Relaxed surfaces of MoS4B2 (P-6)

Miller indices refer to the conventional cell with roughly a = 8.2 Å, c = 13.5 Å. A slab's termination, or an adsorbate's site, needn't be the most stable one. Unless it was free, the lattice is the bulk crystal's, which may come from another functional.

A (0001) slab (14 B, 7 Mo and 28 S atoms), relaxed in r2SCAN+rVV10 with the first 21 atoms held:
49
Lattice="8.1904 0 0 -4.0952 7.0931 0 0 0 24.6726" pbc="T T F"
S 3.516 0.672 10.454
S 0.585 1.685 10.459
S 5.851 2.71 10.454
S 2.919 3.712 10.454
S 0 4.729 10.461
S -2.928 5.743 10.459
S 2.343 6.757 10.459
S 0 0 13.975
S 2.921 1.016 13.985
S 5.85 2.021 13.985
S 0.585 3.043 13.977
S 3.515 4.056 13.985
S -1.752 5.065 13.977
S 1.168 6.078 13.977
B 4.678 0.672 14.817
B -0.582 1.688 14.816
B 2.339 2.706 14.817
B 5.269 3.715 14.817
B 0 4.729 14.816
B 2.925 5.745 14.816
B -2.343 6.754 14.816
S 3.512 0.674 7.294
S 0.585 1.689 7.293
S 5.851 2.705 7.294
S 2.923 3.715 7.294
S 0 4.729 7.294
S -2.925 5.742 7.293
S 2.34 6.755 7.293
Mo 0 0 8.875
Mo 5.268 1.015 8.874
Mo 2.34 2.023 8.874
Mo -0.583 3.041 8.876
Mo 4.678 4.055 8.874
Mo 1.754 5.067 8.876
Mo -1.17 6.078 8.876
B 4.679 0.674 16.542
B -0.583 1.688 16.541
B 2.339 2.704 16.542
B 5.267 3.715 16.542
B 0 4.729 16.542
B 2.925 5.744 16.541
B -2.341 6.754 16.541
S 0 0 17.379
S 2.924 1.014 17.377
S 5.851 2.025 17.377
S 0.585 3.04 17.379
S 3.511 4.054 17.377
S -1.755 5.067 17.379
S 1.17 6.079 17.379

A (0001) slab (14 B, 7 Mo and 28 S atoms), relaxed in r2SCAN+rVV10:
49
Lattice="8.1904 0 0 -4.0952 7.0931 0 0 0 26.4625" pbc="T T F"
B 0 4.729 7.24
S 0 0 7.357
S 2.942 0.971 7.895
S 5.878 2.063 7.895
S 3.465 4.059 7.895
B -0.55 1.651 8.105
B 2.941 5.791 8.105
B -2.39 6.744 8.105
B 4.719 0.69 8.387
B 2.333 2.661 8.387
B 5.233 3.742 8.387
S 0.568 3.002 8.503
S -1.78 5.1 8.503
S 1.211 6.084 8.503
S 3.507 0.676 11.642
S 0.591 1.682 11.65
S 5.851 2.699 11.642
S 2.927 3.718 11.642
S -2.934 5.74 11.65
S 2.343 6.764 11.65
S 0 4.729 11.657
Mo 0 0 13.231
Mo 5.261 1.017 13.231
Mo 2.345 2.028 13.231
Mo -0.585 3.032 13.231
Mo 4.679 4.048 13.231
Mo 1.762 5.071 13.231
Mo -1.177 6.084 13.231
S 3.507 0.676 14.821
S 0.591 1.682 14.813
S 5.851 2.699 14.821
S 2.927 3.718 14.821
S 0 4.729 14.806
S -2.934 5.74 14.813
S 2.343 6.764 14.813
S 0.568 3.002 17.96
S -1.78 5.1 17.96
S 1.211 6.084 17.96
B 4.719 0.69 18.076
B 2.333 2.661 18.076
B 5.233 3.742 18.076
B -0.55 1.651 18.358
B 2.941 5.791 18.358
B -2.39 6.744 18.358
S 2.942 0.971 18.568
S 5.878 2.063 18.568
S 3.465 4.059 18.568
S 0 0 19.105
B 0 4.729 19.222

A (0001) slab (14 B, 7 Mo and 28 S atoms), relaxed in r2SCAN+rVV10:
49
Lattice="8.1904 0 0 -4.0952 7.0931 0 0 0 26.4625" pbc="T T F"
B 0 4.729 7.356
S 0 0 7.642
S 2.96 0.978 7.943
S 5.864 2.075 7.943
S 3.462 4.041 7.943
B -0.572 1.666 8.258
B 2.938 5.764 8.258
B -2.366 6.756 8.258
B 4.717 0.688 8.444
B 2.333 2.664 8.444
B 5.236 3.741 8.444
S 0.57 3.024 8.53
S -1.762 5.087 8.53
S 1.191 6.075 8.53
S 3.507 0.678 11.641
S 5.85 2.699 11.641
S 2.928 3.717 11.641
S 0.592 1.68 11.651
S 0 4.729 11.656
S -2.936 5.74 11.651
S 2.344 6.765 11.651
Mo 0 0 13.231
Mo 5.26 1.016 13.231
Mo 2.345 2.03 13.231
Mo -0.585 3.032 13.231
Mo 4.68 4.047 13.231
Mo 1.762 5.07 13.231
Mo -1.177 6.084 13.231
S 3.507 0.678 14.822
S 0.592 1.68 14.812
S 5.85 2.699 14.822
S 2.928 3.717 14.822
S 0 4.729 14.806
S -2.936 5.74 14.812
S 2.344 6.765 14.812
S 0.57 3.024 17.933
S -1.762 5.087 17.933
S 1.191 6.075 17.933
B 4.717 0.688 18.018
B 2.333 2.664 18.018
B 5.236 3.741 18.018
B -0.572 1.666 18.205
B 2.938 5.764 18.205
B -2.366 6.756 18.205
S 2.96 0.978 18.52
S 5.864 2.075 18.52
S 3.462 4.041 18.52
S 0 0 18.821
B 0 4.729 19.107

A (10-13) slab (42 B, 21 Mo and 84 S atoms), relaxed in r2SCAN+rVV10 with the first 83 atoms held:
147
Lattice="8.1904 0 0 4.0952 25.2577 0 0 0 29.8067" pbc="T T F"
S 6.438 6.194 11.659
Mo 2.34 9.033 11.724
S 4.68 18.618 11.651
B 9.943 23.126 11.812
B 9.364 19.636 11.996
S 2.919 11.308 12.143
S 1.167 5.34 12.206
S 9.945 17.761 12.207
Mo 5.27 8.186 12.266
S 8.19 23.865 12.338
B 7.02 22.276 12.356
B 6.434 18.786 12.539
S 5.851 10.463 12.683
S 7.016 16.914 12.749
S 4.095 4.484 12.751
Mo 8.19 7.33 12.813
B 4.095 21.42 12.903
S 5.263 23.008 12.883
B 3.513 17.928 13.087
S 8.776 9.603 13.239
S 7.014 3.631 13.305
S 4.095 16.053 13.288
Mo 2.925 6.474 13.36
B 9.364 20.565 13.448
S 10.533 22.155 13.428
B 8.773 17.073 13.635
S 1.755 2.787 13.845
S 3.516 8.746 13.781
S 9.358 15.199 13.837
Mo 5.848 5.624 13.904
B 6.434 19.715 13.992
S 7.61 21.301 13.966
B 5.848 16.22 14.179
S 6.438 7.901 14.328
S 4.681 1.921 14.392
Mo 8.771 4.772 14.449
S 6.438 14.346 14.382
B 3.513 18.858 14.541
S 4.68 20.451 14.518
B 2.925 15.37 14.722
S 7.612 1.07 14.943
S 1.167 7.046 14.874
S 3.515 13.5 14.932
Mo 3.513 3.917 14.996
B 8.773 18.002 15.087
S 9.945 19.587 15.062
B 8.19 14.515 15.271
S 4.095 6.192 15.422
S 2.343 0.218 15.48
Mo 6.435 3.057 15.545
S 8.775 12.642 15.472
B 5.848 17.15 15.633
S 7.016 18.74 15.603
B 5.269 13.661 15.817
S 7.014 5.332 15.964
S 5.85 11.786 16.028
S 9.357 24.622 16.027
Mo 1.175 2.21 16.087
B 2.925 16.3 16.177
S 4.095 17.889 16.159
B 2.339 12.81 16.361
S 1.755 4.487 16.504
Mo 4.095 1.354 16.634
S 2.921 10.939 16.57
S 4.095 23.766 16.572
B 8.19 15.444 16.724
S 9.358 17.032 16.704
B 7.608 11.952 16.908
S 4.681 3.628 17.06
S 8.19 10.077 17.109
S 7.014 22.913 17.126
Mo 7.02 0.498 17.182
S 6.438 16.179 17.249
B 5.269 14.59 17.27
B 4.678 11.097 17.456
S 7.612 2.77 17.602
S 5.263 9.223 17.658
S 9.946 22.069 17.666
Mo 5.848 24.906 17.725
B 2.339 13.739 17.813
S 3.515 15.325 17.787
B 1.753 10.244 18
S 2.343 1.925 18.149
S 11.693 25.202 7.252
S 8.75 24.555 7.863
S 5.908 23.613 8.349
B 4.842 25.143 8.435
B 10.45 24.68 8.632
S 8.196 10.692 8.885
S 11.097 22.819 8.985
B 7.662 23.869 9.239
S 2.959 9.677 9.454
S 8.189 21.987 9.516
B 0.747 0.814 9.84
B 4.667 22.971 9.824
S 5.843 8.843 10.007
S 5.269 21.131 10.034
B 6.356 0.466 10.203
S 7.603 1.94 10.237
Mo 9.886 11.557 10.157
B 9.94 22.145 10.374
S 4.66 1.134 10.64
S 8.738 7.982 10.571
S 10.532 20.293 10.583
Mo 4.646 10.76 10.67
B 7.662 24.85 10.719
B 7.025 21.322 10.921
S 3.508 7.05 11.116
Mo 7.557 10.014 11.138
S 7.607 19.457 11.121
S 1.803 0.288 11.288
B 4.668 23.931 11.28
S 8.214 12.329 11.514
B 4.094 20.476 11.461
S 11.103 24.653 11.757
S 2.374 8.415 18.123
S 8.774 14.497 18.324
S 4.668 21.084 18.256
Mo 8.771 24.024 18.287
B 6.87 9.809 18.413
B 7.611 12.919 18.35
S 5.262 1.042 18.707
S 7.654 20.236 18.707
Mo 11.717 23.12 18.824
B 3.847 9.113 18.88
B 4.648 12.092 18.903
S 5.849 13.648 18.877
S 8.184 0.155 19.253
S 2.903 12.827 19.407
S 10.489 19.272 19.384
Mo 6.465 22.225 19.356
B 9.943 11.191 19.475
B 6.88 10.678 19.749
S 5.329 18.432 19.824
S 7 24.528 19.801
Mo 9.387 21.309 19.901
S 8.196 11.982 19.988
B 3.874 10.024 20.25
S 9.955 23.623 20.345
Mo 4.049 20.387 20.512
S 5.325 11.146 20.652
Mo 6.895 19.673 20.89
S 4.685 22.699 20.881
S 2.369 10.431 21.138
S 7.655 21.871 21.415
S 10.517 20.843 21.989
S 5.36 20.075 22.522

A (10-12) slab (42 B, 21 Mo and 84 S atoms), relaxed in r2SCAN+rVV10 with the first 60 atoms held:
147
Lattice="8.1904 0 0 0 19.6569 0 0 0 29.4833" pbc="T T F"
S 7.016 8.57 11.878
B 1.174 12.287 11.855
B 3.513 9.63 12.013
S 7.61 13.109 12.219
S 3.516 18.23 12.2
Mo 2.34 0.64 12.404
S 2.919 2.952 12.373
S 4.095 7.83 12.574
B 6.434 11.559 12.553
B 0.583 8.898 12.716
S 4.68 12.383 12.925
S 6.438 17.499 12.893
S 5.851 2.229 13.067
Mo 5.27 19.57 13.101
S 1.168 7.099 13.279
B 3.513 10.825 13.259
B 5.848 8.167 13.416
S 1.755 11.641 13.627
S 1.167 16.767 13.595
S 0.585 1.493 13.78
Mo 0 18.838 13.804
S 6.438 6.368 13.98
B 0.583 10.091 13.961
B 2.925 7.439 14.114
S 7.016 10.915 14.323
S 4.095 16.034 14.296
S 3.516 0.758 14.478
Mo 2.925 18.104 14.508
S 3.515 5.644 14.684
B 5.848 9.362 14.662
B 0 6.706 14.818
S 4.095 10.189 15.034
S 7.014 15.305 15.005
S 6.438 0.035 15.179
Mo 5.848 17.376 15.205
S 0.585 4.908 15.379
B 2.925 8.634 15.36
B 5.269 5.974 15.52
S 1.168 9.454 15.734
S 1.755 14.582 15.699
Mo 0.581 16.646 15.906
S 1.167 18.96 15.881
S 5.85 4.176 16.092
B 0 7.9 16.063
B 2.339 5.246 16.219
S 6.438 8.724 16.435
S 4.681 13.839 16.404
Mo 3.513 15.913 16.609
S 4.095 18.229 16.585
S 2.921 3.451 16.788
B 5.269 7.168 16.764
B 7.608 4.511 16.923
S 3.515 7.99 17.129
S 7.612 13.111 17.11
Mo 6.435 15.178 17.314
S 7.014 17.49 17.283
S 0 2.711 17.484
B 2.339 6.44 17.463
B 4.678 3.779 17.626
S 0.585 7.264 17.835
S 0.547 6.786 6.606
S 0.57 15.968 6.831
S 7.583 3.869 7.239
Mo 6.726 5.988 7.536
S 5.868 15.274 7.59
B 2.016 15.494 7.713
S 0.057 13.06 7.827
S 2.393 3.262 7.896
B 7.658 14.918 8.031
S 4.597 6.661 8.052
Mo 1.11 5.213 8.217
B 3.1 14.423 8.349
S 5.267 12.25 8.445
S 5.246 2.476 8.632
B 4.791 14.124 8.646
B 1.756 13.253 8.714
Mo 4.116 4.567 8.863
S 2.355 11.487 9.095
B 7.045 12.418 9.26
S 0.007 1.666 9.36
S 2.633 16.109 9.415
Mo 7.03 3.754 9.577
S 7.611 6.11 9.632
S 7.63 10.67 9.793
B 4.104 11.736 9.94
B 1.689 14.528 9.977
S 8.04 15.185 9.981
S 2.922 0.865 10.068
S 2.35 5.342 10.236
Mo 1.784 2.966 10.268
S 4.685 9.971 10.486
B 6.988 13.639 10.48
B 1.175 11.061 10.63
S 5.206 14.416 10.588
S 5.851 0.114 10.764
S 5.222 4.553 10.941
Mo 4.684 2.193 10.968
S 1.766 9.276 11.186
B 4.096 12.953 11.172
B 6.436 10.345 11.322
S 0.573 18.998 11.475
S 2.357 13.819 11.626
Mo 7.618 1.439 11.678
S 0.022 3.767 11.666
S 2.34 12.305 17.83
Mo 1.184 14.39 18.036
S 1.747 16.721 18.007
B 7.608 5.724 18.147
S 5.278 1.999 18.153
B 1.749 3.075 18.304
S 5.855 6.554 18.527
S 5.257 11.542 18.502
Mo 4.105 13.643 18.727
S 4.671 15.977 18.715
S 2.363 1.278 18.817
B 4.678 5.019 18.844
B 7.023 2.336 19.009
S 2.925 5.843 19.227
S 0.008 10.66 19.218
Mo 7.027 12.821 19.438
S 7.599 15.163 19.425
S 7.656 0.529 19.474
B 1.724 4.326 19.524
B 4.046 1.819 19.605
S 8.17 5.115 19.911
S 2.96 9.989 19.913
S 2.333 14.406 20.139
Mo 1.755 12.071 20.153
B 1.181 0.985 20.331
B 7.046 3.515 20.272
B 3.938 3.149 20.561
S 5.288 4.415 20.671
B 6.513 19.312 20.678
Mo 4.605 11.322 20.787
S 5.276 13.629 20.819
S 4.761 0.49 20.881
B 0.982 2.349 21.268
B 3.475 19.025 21.314
S 2.346 3.714 21.378
Mo 7.632 10.536 21.434
S 1.777 19.09 21.387
S 6.758 17.891 21.524
S 8.152 12.788 21.616
S 5.632 9.495 21.735
S 7.639 2.928 22.025
S 3.014 12.081 22.233
S 1.06 9.499 22.299

A (10-12) slab (42 B, 21 Mo and 84 S atoms), relaxed in r2SCAN+rVV10 with the first 60 atoms held:
147
Lattice="8.1904 0 0 0 19.6569 0 0 0 29.4833" pbc="T T F"
S 7.016 8.57 11.878
B 1.174 12.287 11.855
B 3.513 9.63 12.013
S 7.61 13.109 12.219
S 3.516 18.23 12.2
Mo 2.34 0.64 12.404
S 2.919 2.952 12.373
S 4.095 7.83 12.574
B 6.434 11.559 12.553
B 0.583 8.898 12.716
S 4.68 12.383 12.925
S 6.438 17.499 12.893
S 5.851 2.229 13.067
Mo 5.27 19.57 13.101
S 1.168 7.099 13.279
B 3.513 10.825 13.259
B 5.848 8.167 13.416
S 1.755 11.641 13.627
S 1.167 16.767 13.595
S 0.585 1.493 13.78
Mo 0 18.838 13.804
S 6.438 6.368 13.98
B 0.583 10.091 13.961
B 2.925 7.439 14.114
S 7.016 10.915 14.323
S 4.095 16.034 14.296
S 3.516 0.758 14.478
Mo 2.925 18.104 14.508
S 3.515 5.644 14.684
B 5.848 9.362 14.662
B 0 6.706 14.818
S 4.095 10.189 15.034
S 7.014 15.305 15.005
S 6.438 0.035 15.179
Mo 5.848 17.376 15.205
S 0.585 4.908 15.379
B 2.925 8.634 15.36
B 5.269 5.974 15.52
S 1.168 9.454 15.734
S 1.755 14.582 15.699
Mo 0.581 16.646 15.906
S 1.167 18.96 15.881
S 5.85 4.176 16.092
B 0 7.9 16.063
B 2.339 5.246 16.219
S 6.438 8.724 16.435
S 4.681 13.839 16.404
Mo 3.513 15.913 16.609
S 4.095 18.229 16.585
S 2.921 3.451 16.788
B 5.269 7.168 16.764
B 7.608 4.511 16.923
S 3.515 7.99 17.129
S 7.612 13.111 17.11
Mo 6.435 15.178 17.314
S 7.014 17.49 17.283
S 0 2.711 17.484
B 2.339 6.44 17.463
B 4.678 3.779 17.626
S 0.585 7.264 17.835
S 0.593 6.859 6.672
S 0.572 15.98 6.839
S 7.584 3.885 7.23
Mo 6.768 6.017 7.528
S 5.871 15.272 7.591
B 2.019 15.501 7.719
S 0.059 13.062 7.827
S 2.39 3.258 7.899
S 4.609 6.637 7.99
B 7.66 14.92 8.031
Mo 1.113 5.209 8.233
S 5.268 12.25 8.446
B 3.095 14.42 8.352
S 5.238 2.478 8.633
B 4.79 14.126 8.645
B 1.757 13.251 8.713
Mo 4.107 4.57 8.861
S 2.354 11.487 9.096
B 7.045 12.419 9.26
S 0.004 1.667 9.358
S 2.633 16.117 9.419
Mo 7.025 3.754 9.575
S 7.611 6.106 9.644
S 7.63 10.671 9.793
B 4.104 11.736 9.941
B 1.692 14.532 9.977
S 8.043 15.184 9.987
S 2.922 0.864 10.069
S 2.356 5.34 10.242
Mo 1.785 2.965 10.268
S 4.685 9.971 10.486
B 6.989 13.639 10.481
B 1.174 11.06 10.632
S 5.204 14.418 10.587
S 5.85 0.114 10.764
S 5.222 4.555 10.94
Mo 4.684 2.193 10.969
S 1.765 9.276 11.186
B 4.097 12.954 11.172
B 6.436 10.345 11.323
S 0.573 18.999 11.475
S 2.357 13.818 11.624
Mo 7.617 1.438 11.678
S 0.018 3.767 11.663
S 2.343 12.307 17.828
Mo 1.184 14.39 18.035
S 1.747 16.721 18.007
B 7.609 5.723 18.148
S 5.28 2.001 18.151
B 1.752 3.072 18.305
S 5.854 6.553 18.527
S 5.259 11.544 18.51
Mo 4.106 13.645 18.726
S 4.672 15.979 18.714
S 2.373 1.275 18.821
B 4.677 5.019 18.844
B 7.022 2.336 19.008
S 2.923 5.843 19.227
S 0.006 10.66 19.22
Mo 7.029 12.823 19.439
S 7.6 15.165 19.425
S 7.668 0.53 19.467
B 1.724 4.324 19.524
B 4.058 1.813 19.613
S 8.171 5.114 19.911
S 2.969 9.995 19.915
Mo 1.757 12.072 20.149
S 2.334 14.408 20.137
B 1.184 0.994 20.325
B 7.045 3.511 20.274
B 3.937 3.151 20.567
S 5.287 4.417 20.671
B 6.547 19.304 20.68
Mo 4.611 11.326 20.796
S 5.277 13.633 20.821
S 4.797 0.51 20.879
B 0.985 2.348 21.267
B 3.495 19.064 21.315
S 2.349 3.707 21.385
Mo 7.626 10.538 21.437
S 1.802 19.097 21.4
S 6.783 17.895 21.542
S 8.158 12.783 21.618
S 5.615 9.556 21.862
S 7.641 2.928 22.023
S 3.009 12.095 22.229
S 1.07 9.535 22.31

A (10-11) slab (28 B, 14 Mo and 56 S atoms), relaxed in r2SCAN+rVV10 with the first 36 atoms held:
98
Lattice="8.1904 0 0 4.0952 15.3446 0 0 0 27.0418" pbc="T T F"
Mo 6.435 9.721 11.322
S 9.946 11.439 11.442
B 2.925 2.896 11.565
B 8.19 0.896 11.668
S 1.168 3.794 11.657
S 7.612 7.698 11.79
S 7.61 15.192 11.88
Mo 9.365 9.256 12.215
S 4.681 10.971 12.353
B 8.19 2.426 12.465
B 5.269 0.428 12.567
S 6.438 3.326 12.555
S 2.343 7.227 12.681
S 4.68 14.718 12.775
Mo 4.095 8.787 13.115
S 7.612 10.497 13.249
B 5.269 1.957 13.364
S 3.515 2.852 13.447
B 6.434 15.306 13.462
S 5.262 6.759 13.58
S 9.945 14.252 13.684
Mo 7.02 8.317 14.016
S 10.533 10.036 14.145
B 2.339 1.491 14.259
S 8.775 2.391 14.348
B 11.703 14.834 14.365
S 8.19 6.288 14.479
S 7.016 13.787 14.576
Mo 9.943 7.851 14.91
S 5.262 9.568 15.044
B 7.608 1.021 15.163
S 5.85 1.912 15.251
B 8.773 14.366 15.265
S 2.919 5.825 15.384
S 4.095 13.309 15.472
Mo 4.676 7.383 15.808
S 4.988 12.327 6.59
S 9.474 10.271 7.168
S 1.776 2.104 7.403
S 4.64 3.947 7.628
Mo 11.267 11.67 7.757
S 4.092 9.588 8.147
S 6.994 1.845 8.284
B 3.27 2.636 8.353
B 6.183 3.492 8.506
Mo 5.706 11.239 8.542
S 9.468 12.933 8.598
B 0.665 2.289 8.946
S 1.778 5.205 8.987
S 6.997 9.265 8.975
B 3.277 4.128 9.113
S 4.099 1.157 9.23
Mo 8.804 10.778 9.425
B 8.855 3.842 9.744
S 6.994 4.637 9.712
S 4.095 12.467 9.713
B 5.807 1.776 9.915
S 9.914 8.728 9.943
S 1.155 0.756 10.113
Mo 3.522 10.235 10.389
S 6.986 11.95 10.435
B 5.809 3.348 10.719
B 2.919 1.341 10.791
S 4.106 4.27 10.827
S 4.681 8.186 10.869
S 6.446 0.3 11.005
B 4.676 0.576 16.023
S 8.19 9.06 15.983
S 2.915 1.466 16.119
B 5.861 13.895 16.149
S 5.868 5.306 16.263
S 9.364 12.83 16.304
Mo 7.626 6.861 16.738
B 1.768 0.109 16.947
S 2.898 8.531 16.899
S 8.192 0.991 17.037
B 11.06 13.448 17.008
S 6.476 12.319 17.234
S 8.729 4.711 17.331
Mo 2.409 6.311 17.71
B 8.128 13.168 17.694
S 5.876 8.125 17.802
B 11.055 15.006 17.806
S 5.27 0.607 17.898
S 3.608 4.357 18.134
S 3.546 11.984 18.313
B 8.132 14.625 18.437
Mo 5.442 5.921 18.476
B 5.211 12.765 18.543
S 2.378 0.142 18.859
S 8.739 7.515 18.863
B 10.753 13.417 18.986
Mo 7.774 5.478 19.262
B 5.214 14.155 19.261
S 8.955 13.157 19.5
S 3.594 7.053 19.589
S 11.739 14.796 19.759
S 6.047 4.78 20.503
